Relaxed structures from a DFT study of these cases:
- an O vacancy with added H near the interface of SiO2 on Si(001) (model 2)
- an O vacancy near the interface of SiO2 on Si(001) (model 2)

They can include metastable forms and reference structures, such as a clean host or a free molecule. Learned potentials proposed many of the starting structures, and made any amorphous part.

A periodic cell (H7O83Si167, charge -1), relaxed in r2SCAN:
257
Lattice="12.1738 0 0 0 12.1738 0 0.0833 -0.0539 29.9199" pbc="T T T"
H 12.116 8.184 0.052
Si 9.064 6.949 0.197
Si 7.027 10.749 0.54
Si 4.1 5.246 0.667
O 7.847 7.935 0.651
Si 0.932 0.412 0.813
O 8.599 5.575 0.917
H 3.522 1.233 1.111
Si 10.053 3.01 1.085
O 3.85 6.798 1.052
Si 11.158 7.757 1.086
O 2.04 11.423 1.136
Si 4.907 1.76 1.218
Si 0.017 4.096 1.22
Si 10.906 11.647 1.254
Si 7.313 8.841 1.934
O 2.978 9.102 1.878
Si 6.142 0.054 2.212
Si 8.728 4.594 2.226
Si 1.129 2.335 2.298
Si 4.731 3.759 2.369
Si 3.532 7.652 2.41
Si 9.915 1.152 2.477
Si 12.048 6.07 2.46
Si 10.987 9.657 2.46
Si 2.506 10.566 2.451
Si 6.734 4.277 3.532
Si 5.581 8.003 3.499
Si 7.924 0.665 3.634
Si 9.025 9.191 3.616
Si 4.345 11.499 3.613
Si 2.951 3.007 3.681
Si 1.788 6.68 3.703
Si 10.265 5.462 3.817
Si 0.629 10.226 3.825
Si 11.64 1.814 3.874
Si 6.123 6.132 4.893
Si 3.671 1.165 4.978
Si 7.303 2.482 4.989
Si 9.632 7.354 5.042
Si 4.932 9.716 5.013
Si 8.485 10.997 5.016
Si 2.384 4.842 5.051
Si 0.041 12.108 5.131
Si 10.964 3.658 5.156
Si 1.213 8.435 5.167
Si 4.284 5.487 6.305
Si 1.888 0.565 6.422
Si 5.482 1.834 6.351
Si 9.105 3.038 6.427
Si 7.849 6.71 6.403
Si 11.492 7.894 6.433
Si 3.095 9.099 6.402
Si 6.697 10.364 6.402
Si 10.326 11.546 6.407
Si 0.608 4.274 6.486
Si 6.09 0.014 7.739
Si 4.876 3.668 7.711
Si 3.671 7.279 7.744
Si 9.729 1.2 7.769
Si 1.241 2.402 7.774
Si 8.493 4.879 7.764
Si 12.133 6.095 7.817
Si 7.274 8.538 7.768
Si 10.928 9.734 7.785
Si 2.478 10.922 7.781
Si 7.91 0.585 9.12
Si 11.576 1.785 9.128
Si 3.062 3.05 9.11
Si 6.679 4.257 9.124
Si 1.823 6.726 9.12
Si 5.457 7.924 9.129
Si 9.1 9.127 9.132
Si 0.611 10.339 9.12
Si 4.291 11.574 9.127
Si 10.31 5.47 9.156
Si 3.658 1.216 10.482
Si 7.27 2.395 10.467
Si 10.938 3.612 10.47
Si 2.432 4.884 10.452
Si 6.087 6.107 10.473
Si 9.719 7.324 10.496
Si 1.213 8.543 10.512
Si 4.874 9.758 10.501
Si 8.527 10.953 10.508
Si 12.187 12.14 10.522
Si 9.104 2.961 11.806
Si 0.593 4.281 11.796
Si 4.257 5.502 11.811
Si 7.897 6.733 11.85
Si 1.858 0.586 11.869
Si 5.462 1.8 11.873
Si 11.533 7.944 11.867
Si 3.037 9.201 11.862
Si 6.704 10.36 11.865
Si 10.365 11.497 11.9
Si 1.239 2.465 13.131
Si 8.474 4.82 13.078
Si 3.647 7.344 13.139
Si 9.709 1.15 13.215
Si 4.862 3.673 13.175
Si 12.118 6.09 13.16
Si 7.371 8.588 13.252
Si 2.418 10.964 13.336
Si 6.022 12.131 13.265
Si 11.004 9.719 13.364
Si 10.237 5.415 14.448
Si 1.759 6.855 14.424
Si 11.596 1.825 14.452
Si 3.037 3.095 14.52
Si 6.711 4.256 14.511
Si 5.49 7.967 14.486
Si 7.865 0.508 14.591
Si 4.25 11.514 14.745
Si 9.178 9.108 14.763
Si 0.658 10.305 14.793
Si 2.447 5.057 15.694
Si 7.378 2.431 15.844
Si 10.952 3.619 15.798
Si 6.279 6.189 15.783
Si 3.643 1.313 15.946
Si 9.358 7.021 15.937
Si 12.169 0.14 15.961
Si 1.027 8.332 16.104
Si 4.839 9.569 16.104
Si 8.501 10.963 16.14
O 7.779 6.622 16.418
Si 0.472 4.728 16.984
Si 4.167 6.08 16.998
Si 10.124 0.247 17.184
Si 5.537 1.996 17.193
Si 9.337 2.54 17.173
Si 3.152 8.27 17.249
Si 1.742 1.039 17.304
Si 6.739 9.967 17.503
Si 10.994 6.371 17.581
O 5.255 3.345 18.057
H 2.115 -0.001 18.296
O 6.011 0.882 18.28
H 10.101 5.375 18.268
Si 1.367 3.151 18.448
Si 4.228 4.45 18.648
O 9.067 3.163 18.689
O 11.344 7.446 18.779
O 10.482 9.969 18.79
O 3.021 8.562 18.884
O 2.817 3.709 18.977
Si 6 11.604 18.978
Si 7.273 8.435 19.342
Si 10.643 11.519 19.252
O 6.344 7.083 19.452
O 8.86 8.04 19.485
Si 10.408 8.528 19.505
O 4.513 11.366 19.592
O 0.457 2.946 19.777
O 12.151 11.774 19.831
O 4.86 4.952 20.056
O 7.019 11.611 20.241
Si 8.908 3.054 20.292
Si 2.986 8.344 20.482
O 9.641 11.85 20.495
Si 5.425 6.362 20.597
H 6.922 9.193 20.563
O 8.002 1.778 20.668
O 2.384 0.064 20.854
Si 8.198 0.212 21.006
O 10.337 2.813 20.996
O 8.222 4.364 20.965
O 4.154 7.31 20.96
O 1.511 7.88 20.971
O 11.072 8.749 20.964
Si 3.688 11.276 20.971
Si 0.801 -0.033 21.179
Si 11.926 2.76 21.202
O 3.252 9.749 21.227
Si 0.077 7.935 21.719
O 0.235 1.343 21.806
O 11.709 6.415 21.813
O 6.345 5.97 21.887
O 4.615 11.711 22.22
O 0.137 3.889 22.275
Si 7.332 4.738 22.275
O 0.654 10.995 22.286
H 8.1 -0.023 22.449
O 6.532 3.401 22.743
Si 12.008 5.314 22.939
O 0.163 8.64 23.19
Si 12.233 10.218 23.549
O 8.244 5.173 23.553
O 1.146 5.807 23.726
Si 4.612 -0.006 23.762
O 4.947 1.565 23.783
O 10.713 10.739 23.78
O 10.809 5.303 24.008
Si 6.102 2.63 24.097
O 3.151 11.886 24.399
Si 9.422 4.772 24.594
O 5.72 11.397 24.639
O 9.569 3.16 24.727
O 7.34 1.844 24.806
O 8.213 10.617 24.778
O 0.954 10.516 24.877
O 3.237 5.197 25.006
O 5.603 6.345 24.956
O 6.314 8.873 24.953
Si 9.733 11.083 25.017
O 5.501 3.732 25.108
O 9.666 0.525 25.229
Si 1.655 5.402 25.186
Si 8.838 1.905 25.43
Si 6.732 10.381 25.353
Si 4.743 5.086 25.5
Si 2.386 10.976 25.484
O 0.969 3.978 25.603
Si 6.039 7.594 25.881
O 3.298 9.698 25.884
O 9.182 5.447 26.053
O 1.301 6.614 26.207
O 10.318 10.173 26.218
O 2.912 2.466 26.554
O 7.372 7.241 26.725
O 0.452 1.555 26.812
Si 1.374 2.913 26.763
O 4.849 7.903 26.931
O 2.163 11.766 26.877
O 8.761 2.224 27.012
O 6.678 10.526 26.985
O 4.722 5.16 27.118
H 3.62 2.647 27.182
Si 8.272 6.015 27.265
Si 3.726 8.996 27.288
O 12.023 8.497 27.492
Si 1.097 7.427 27.595
Si 11.135 9.871 27.566
Si 0.91 0.231 27.665
O 7.299 4.807 27.759
O 12.018 11.204 27.846
O 2.426 8.297 27.945
O 5.424 2.915 28.081
O 1.132 3.693 28.142
Si 5.764 4.507 28.153
O 5.506 0.292 28.258
O 4.417 10.055 28.314
Si 5.836 10.864 28.358
O 9.282 0.151 28.487
Si 8.872 1.719 28.527
O 9.152 6.582 28.508
O 0.916 6.277 28.738
O 10.008 9.787 28.754
Si 5.86 1.671 29.041
O 1.276 0.745 29.161
O 7.454 1.82 29.291
Si 1.305 4.783 29.301
O 9.873 2.649 29.391
O 5.486 5.127 29.61
Si 9.393 11.093 29.578
O 2.879 4.714 29.745

A periodic cell (H7O83Si167, charge -1), relaxed in r2SCAN:
257
Lattice="12.1738 0 0 0 12.1738 0 0.0833 -0.0539 29.9199" pbc="T T T"
H 12.118 8.192 0.057
Si 9.068 6.957 0.206
Si 7.027 10.754 0.543
Si 4.103 5.253 0.671
O 7.851 7.941 0.659
Si 0.937 0.416 0.811
O 8.603 5.582 0.923
H 3.524 1.241 1.115
Si 10.057 3.018 1.089
O 3.85 6.803 1.059
Si 11.162 7.765 1.094
O 2.044 11.428 1.141
Si 4.91 1.767 1.223
Si 0.02 4.105 1.226
Si 10.91 11.652 1.256
Si 7.314 8.848 1.941
O 2.981 9.108 1.885
Si 6.144 0.061 2.216
Si 8.732 4.601 2.233
Si 1.133 2.341 2.298
Si 4.735 3.767 2.373
Si 3.534 7.658 2.418
Si 9.918 1.159 2.478
Si 12.052 6.078 2.468
Si 10.99 9.666 2.466
Si 2.509 10.573 2.457
Si 6.737 4.287 3.538
Si 5.583 8.01 3.507
Si 7.927 0.675 3.636
Si 9.028 9.2 3.622
Si 4.348 11.507 3.619
Si 2.954 3.016 3.684
Si 1.791 6.688 3.712
Si 10.268 5.47 3.824
Si 0.632 10.235 3.831
Si 11.644 1.821 3.875
Si 6.126 6.14 4.902
Si 3.675 1.176 4.982
Si 7.307 2.491 4.994
Si 9.634 7.363 5.048
Si 4.934 9.726 5.02
Si 8.486 11.008 5.019
Si 2.386 4.849 5.059
Si 0.044 12.118 5.135
Si 10.968 3.666 5.16
Si 1.215 8.444 5.175
Si 4.286 5.495 6.315
Si 1.89 0.576 6.425
Si 5.486 1.845 6.356
Si 9.109 3.048 6.433
Si 7.852 6.721 6.412
Si 11.493 7.904 6.439
Si 3.097 9.11 6.409
Si 6.7 10.375 6.408
Si 10.326 11.557 6.408
Si 0.61 4.281 6.494
Si 6.096 0.027 7.745
Si 4.879 3.675 7.723
Si 9.733 1.208 7.775
Si 1.241 2.408 7.783
Si 8.498 4.89 7.771
Si 12.135 6.104 7.823
Si 3.675 7.29 7.752
Si 7.278 8.551 7.777
Si 10.924 9.747 7.786
Si 2.48 10.936 7.785
Si 7.917 0.595 9.128
Si 11.576 1.79 9.14
Si 3.061 3.054 9.12
Si 6.686 4.266 9.131
Si 1.825 6.737 9.124
Si 5.461 7.939 9.137
Si 9.102 9.141 9.144
Si 0.605 10.358 9.115
Si 4.295 11.589 9.129
Si 10.313 5.483 9.166
Si 3.663 1.221 10.499
Si 7.284 2.406 10.474
Si 10.939 3.622 10.477
Si 2.434 4.893 10.456
Si 6.103 6.122 10.477
Si 9.719 7.337 10.509
Si 1.202 8.563 10.5
Si 4.881 9.78 10.504
Si 8.528 10.965 10.524
Si 12.179 12.142 10.539
Si 9.109 2.981 11.822
Si 0.596 4.29 11.8
Si 4.271 5.508 11.802
Si 3.021 9.23 11.837
Si 1.853 0.59 11.883
Si 5.476 1.813 11.877
Si 7.902 6.747 11.871
Si 11.536 7.97 11.872
Si 6.708 10.368 11.883
Si 10.359 11.503 11.93
Si 1.25 2.476 13.137
Si 8.499 4.84 13.106
Si 12.096 6.102 13.149
Si 3.65 7.375 13.085
Si 9.719 1.173 13.234
Si 4.9 3.692 13.177
Si 6.034 -0.024 13.277
Si 7.381 8.603 13.275
Si 10.949 9.702 13.4
Si 2.422 10.964 13.354
Si 1.801 6.79 14.362
Si 5.457 7.994 14.443
Si 11.613 1.854 14.472
Si 3.075 3.092 14.497
Si 6.732 4.292 14.538
Si 10.255 5.446 14.488
Si 7.875 0.534 14.612
Si 9.165 9.022 14.846
Si 0.612 10.354 14.792
Si 4.256 11.529 14.759
Si 2.473 5.023 15.686
Si 10.989 3.662 15.811
Si 6.241 6.252 15.762
Si 3.651 1.332 15.95
Si 7.395 2.462 15.872
Si 12.168 0.181 15.999
Si 1.236 8.377 16.015
Si 9.373 6.859 16.131
Si 4.887 9.59 16.099
Si 8.518 10.969 16.13
O 7.637 6.884 16.38
Si 0.494 4.831 16.974
Si 4.174 6.065 16.989
Si 11.659 7.073 17
Si 10.11 0.284 17.197
Si 5.545 2.004 17.204
Si 9.371 2.605 17.178
Si 1.741 1.126 17.312
H 9.464 5.829 17.265
Si 3.26 8.268 17.285
Si 6.776 9.98 17.51
O 5.249 3.343 18.078
H 2.118 0.126 18.342
O 5.983 0.876 18.287
Si 1.371 3.257 18.457
O 11.475 7.504 18.6
O 9.164 3.286 18.682
Si 4.248 4.47 18.666
O 10.489 9.972 18.75
O 3.043 8.562 18.902
O 2.825 3.764 19.022
Si 6 11.598 18.986
Si 10.638 11.515 19.24
O 8.945 7.941 19.311
Si 7.374 8.421 19.295
Si 10.473 8.485 19.378
O 6.377 7.125 19.471
O 4.514 11.325 19.594
O 0.45 3.015 19.776
O 12.149 11.762 19.814
O 4.908 4.979 20.056
Si 8.946 3.092 20.27
O 7 11.633 20.265
O 8.031 1.797 20.54
Si 3.005 8.334 20.503
H 7.175 9.193 20.542
O 9.634 11.827 20.488
Si 5.468 6.386 20.608
O 2.389 0.049 20.841
O 11.089 8.663 20.864
Si 8.205 0.249 20.974
O 10.347 2.813 21.018
O 8.248 4.377 20.976
O 4.188 7.321 20.977
O 1.534 7.844 20.97
Si 3.691 11.262 20.974
Si 11.94 2.772 21.203
Si 0.804 12.134 21.156
O 3.245 9.741 21.251
Si 0.08 7.899 21.682
O 0.258 1.346 21.771
O 11.725 6.378 21.802
O 6.378 5.983 21.901
O 4.616 11.712 22.219
O 0.153 3.866 22.312
Si 7.354 4.741 22.285
O 0.642 10.994 22.267
H 8.117 0.099 22.429
O 6.554 3.398 22.738
Si 12.022 5.302 22.953
O 0.129 8.634 23.139
Si 12.226 10.207 23.525
O 8.258 5.17 23.57
O 1.157 5.812 23.733
Si 4.615 -0.004 23.76
O 4.958 1.567 23.78
O 10.713 10.737 23.776
O 10.822 5.308 24.022
Si 6.115 2.631 24.093
O 3.151 11.888 24.392
Si 9.438 4.773 24.609
O 5.718 11.398 24.64
O 9.586 3.162 24.741
O 7.352 1.847 24.806
O 0.963 10.486 24.846
O 8.215 10.629 24.774
O 3.248 5.201 25.012
O 5.614 6.35 24.956
O 6.324 8.877 24.957
Si 9.737 11.085 25.016
O 5.512 3.736 25.1
O 9.678 0.525 25.234
Si 1.666 5.406 25.194
Si 8.849 1.906 25.435
Si 6.736 10.388 25.354
Si 4.756 5.089 25.5
Si 2.384 10.967 25.468
O 0.982 3.982 25.61
Si 6.048 7.598 25.885
O 3.303 9.697 25.876
O 9.195 5.45 26.066
O 1.31 6.619 26.213
O 10.319 10.169 26.215
O 2.915 2.458 26.577
O 7.379 7.243 26.73
O 0.453 1.561 26.815
Si 1.378 2.916 26.773
O 4.855 7.908 26.932
O 2.147 11.756 26.858
O 8.762 2.224 27.017
O 6.685 10.535 26.986
O 4.737 5.163 27.117
H 3.626 2.666 27.194
Si 8.281 6.02 27.274
Si 3.731 9.002 27.283
O 12.026 8.502 27.496
Si 1.103 7.434 27.599
Si 11.133 9.873 27.566
Si 0.908 0.231 27.66
O 7.31 4.811 27.771
O 12.01 11.211 27.844
O 2.431 8.306 27.945
O 5.431 2.922 28.087
O 1.129 3.7 28.148
Si 5.773 4.514 28.159
O 5.512 0.299 28.261
O 4.42 10.066 28.307
Si 5.84 10.872 28.357
O 9.284 0.155 28.494
Si 8.875 1.724 28.533
O 9.159 6.592 28.517
O 0.923 6.285 28.744
O 10.006 9.79 28.754
Si 5.864 1.677 29.047
O 1.284 0.739 29.157
O 7.458 1.826 29.299
Si 1.308 4.791 29.306
O 9.877 2.655 29.394
O 5.489 5.138 29.613
Si 9.394 11.096 29.582
O 2.884 4.719 29.747

A periodic cell (H7O83Si167, charge -1), relaxed in r2SCAN:
257
Lattice="12.1738 0 0 0 12.1738 0 0.0833 -0.0539 29.9199" pbc="T T T"
H 12.112 8.185 0.057
Si 9.065 6.951 0.213
Si 7.026 10.75 0.551
Si 4.097 5.249 0.675
O 7.848 7.937 0.662
Si 0.934 0.415 0.82
O 8.598 5.575 0.926
H 3.521 1.236 1.12
Si 10.053 3.014 1.092
O 3.849 6.801 1.059
Si 11.16 7.76 1.098
O 2.042 11.427 1.14
Si 4.906 1.762 1.229
Si 0.015 4.099 1.229
Si 10.91 11.648 1.26
Si 7.313 8.842 1.947
O 2.98 9.107 1.883
Si 6.142 0.057 2.223
Si 8.729 4.597 2.238
Si 1.132 2.34 2.303
Si 4.734 3.764 2.377
Si 3.533 7.657 2.418
Si 9.918 1.155 2.481
Si 12.052 6.074 2.47
Si 10.989 9.662 2.47
Si 2.508 10.571 2.458
Si 6.736 4.284 3.541
Si 5.581 8.008 3.509
Si 7.928 0.671 3.639
Si 9.027 9.198 3.627
Si 4.345 11.504 3.623
Si 2.953 3.014 3.689
Si 1.792 6.686 3.713
Si 10.267 5.468 3.826
Si 0.632 10.234 3.834
Si 11.642 1.82 3.88
Si 6.125 6.138 4.904
Si 3.675 1.174 4.986
Si 7.308 2.488 4.994
Si 4.934 9.723 5.022
Si 8.488 11.005 5.024
Si 2.387 4.848 5.061
Si 9.635 7.36 5.051
Si 0.044 12.117 5.139
Si 10.967 3.665 5.164
Si 1.216 8.443 5.177
Si 4.287 5.494 6.318
Si 1.89 0.578 6.429
Si 5.488 1.843 6.355
Si 9.107 3.047 6.435
Si 7.851 6.719 6.413
Si 11.495 7.903 6.443
Si 3.097 9.109 6.412
Si 6.698 10.375 6.411
Si 10.327 11.554 6.415
Si 0.61 4.283 6.495
Si 6.093 0.027 7.748
Si 4.882 3.671 7.72
Si 9.733 1.209 7.779
Si 1.244 2.412 7.784
Si 8.496 4.888 7.773
Si 12.136 6.104 7.828
Si 3.674 7.289 7.754
Si 7.276 8.55 7.777
Si 10.928 9.743 7.794
Si 2.48 10.935 7.786
Si 7.913 0.602 9.131
Si 11.578 1.799 9.139
Si 3.067 3.056 9.117
Si 6.682 4.268 9.133
Si 1.828 6.736 9.13
Si 5.46 7.939 9.137
Si 9.1 9.14 9.145
Si 0.611 10.354 9.124
Si 4.292 11.592 9.132
Si 10.311 5.483 9.167
Si 3.659 1.224 10.503
Si 7.282 2.413 10.48
Si 10.937 3.626 10.478
Si 2.443 4.891 10.455
Si 6.1 6.123 10.48
Si 9.717 7.336 10.508
Si 1.212 8.559 10.514
Si 4.877 9.778 10.503
Si 8.528 10.969 10.517
Si 12.184 12.151 10.531
Si 9.105 2.998 11.827
Si 0.599 4.296 11.788
Si 4.271 5.512 11.812
Si 1.849 0.597 11.891
Si 5.471 1.822 11.88
Si 7.903 6.738 11.87
Si 11.536 7.967 11.864
Si 3.035 9.218 11.86
Si 6.699 10.384 11.871
Si 10.361 11.523 11.91
Si 1.236 2.487 13.135
Si 8.496 4.844 13.13
Si 12.079 6.096 13.145
Si 3.673 7.367 13.123
Si 9.708 1.183 13.225
Si 4.889 3.699 13.187
Si 7.367 8.61 13.249
Si 6.024 -0.019 13.273
Si 10.968 9.727 13.364
Si 2.42 10.962 13.356
Si 1.783 6.798 14.36
Si 11.585 1.883 14.464
Si 3.056 3.102 14.501
Si 10.248 5.505 14.518
Si 5.498 7.968 14.487
Si 7.862 0.548 14.603
Si 6.716 4.291 14.55
Si 9.162 9.108 14.759
Si 0.603 10.359 14.795
Si 4.256 11.529 14.76
Si 2.45 5.034 15.691
Si 10.934 3.675 15.815
Si 6.259 6.214 15.825
Si 3.632 1.332 15.942
Si 7.365 2.455 15.881
Si 12.155 0.2 15.982
Si 9.304 7.052 16.013
Si 1.214 8.379 16.031
Si 4.901 9.593 16.104
Si 8.515 10.991 16.121
O 7.704 6.713 16.538
Si 11.584 6.956 16.717
Si 0.456 4.815 16.959
Si 4.164 6.066 16.986
Si 10.104 0.299 17.187
Si 5.512 1.993 17.208
Si 9.339 2.608 17.172
Si 1.725 1.133 17.303
Si 3.266 8.272 17.263
Si 6.784 9.993 17.509
O 5.225 3.334 18.084
H 2.086 0.13 18.338
O 5.917 0.861 18.306
Si 1.352 3.264 18.452
O 11.465 7.457 18.621
O 9.151 3.32 18.672
Si 4.23 4.471 18.66
O 10.489 9.955 18.745
O 3.011 8.544 18.891
O 2.801 3.782 19.024
H 0.189 7.43 18.999
Si 5.976 11.585 18.999
Si 10.621 11.521 19.223
O 8.932 7.9 19.315
Si 7.352 8.419 19.284
Si 10.411 8.507 19.416
O 6.347 7.138 19.489
O 4.497 11.256 19.603
O 0.438 3.021 19.779
O 12.126 11.746 19.821
O 4.895 4.972 20.055
Si 8.931 3.097 20.254
O 6.957 11.641 20.295
O 8.018 1.795 20.499
Si 2.978 8.317 20.486
H 7.209 9.197 20.535
O 9.596 11.796 20.462
Si 5.442 6.377 20.615
O 2.375 0.031 20.835
O 1.468 7.819 20.891
O 11.081 8.649 20.872
Si 8.184 0.256 20.962
O 10.328 2.793 21.005
O 8.241 4.377 20.978
O 4.146 7.301 20.98
Si 3.663 11.228 20.978
Si 11.921 2.767 21.197
Si 0.791 12.13 21.154
O 3.178 9.714 21.259
Si 0.066 7.893 21.72
O 0.246 1.343 21.766
O 11.701 6.379 21.825
O 6.358 5.975 21.904
O 4.588 11.663 22.226
O 0.118 3.861 22.313
Si 7.343 4.737 22.286
O 0.626 10.994 22.27
H 8.127 0.133 22.422
O 6.554 3.387 22.735
Si 12.002 5.289 22.971
O 0.147 8.642 23.153
Si 12.224 10.221 23.541
O 8.248 5.172 23.567
O 4.961 1.545 23.748
O 1.144 5.806 23.732
Si 4.607 -0.023 23.759
O 10.703 10.725 23.781
O 10.807 5.305 24.039
Si 6.104 2.617 24.086
O 3.145 11.891 24.405
Si 9.417 4.768 24.617
O 5.711 11.383 24.64
O 9.565 3.156 24.738
O 7.337 1.837 24.81
O 8.206 10.617 24.774
O 0.958 10.5 24.858
O 3.241 5.213 25.005
O 5.618 6.332 24.96
O 6.318 8.863 24.959
Si 9.725 11.078 25.023
O 5.484 3.718 25.083
O 9.665 0.52 25.229
Si 1.659 5.406 25.197
Si 8.834 1.898 25.439
Si 6.728 10.374 25.358
Si 4.746 5.077 25.498
Si 2.383 10.972 25.485
O 0.976 3.98 25.607
Si 6.039 7.585 25.889
O 3.295 9.696 25.883
O 9.175 5.445 26.071
O 1.297 6.621 26.209
O 10.312 10.166 26.218
O 2.916 2.472 26.559
O 7.366 7.238 26.743
O 0.452 1.558 26.815
Si 1.376 2.915 26.772
O 4.837 7.892 26.924
O 2.149 11.759 26.873
O 8.754 2.216 27.018
O 6.679 10.524 26.988
O 4.726 5.145 27.114
H 3.62 2.637 27.197
Si 8.268 6.013 27.286
Si 3.724 8.993 27.289
O 12.018 8.5 27.494
Si 1.092 7.43 27.602
Si 11.127 9.871 27.573
Si 0.902 0.232 27.67
O 7.298 4.8 27.772
O 12.007 11.208 27.841
O 2.421 8.301 27.947
O 5.421 2.908 28.088
O 1.13 3.698 28.146
Si 5.761 4.5 28.162
O 5.507 0.288 28.264
O 4.42 10.051 28.311
Si 5.839 10.861 28.366
O 9.281 0.151 28.495
Si 8.87 1.718 28.538
O 9.151 6.584 28.522
O 0.913 6.277 28.74
O 10.001 9.788 28.758
Si 5.857 1.666 29.053
O 1.274 0.742 29.163
O 7.452 1.819 29.3
Si 1.302 4.785 29.311
O 9.871 2.653 29.395
O 5.479 5.13 29.612
Si 9.391 11.094 29.59
O 2.877 4.719 29.748
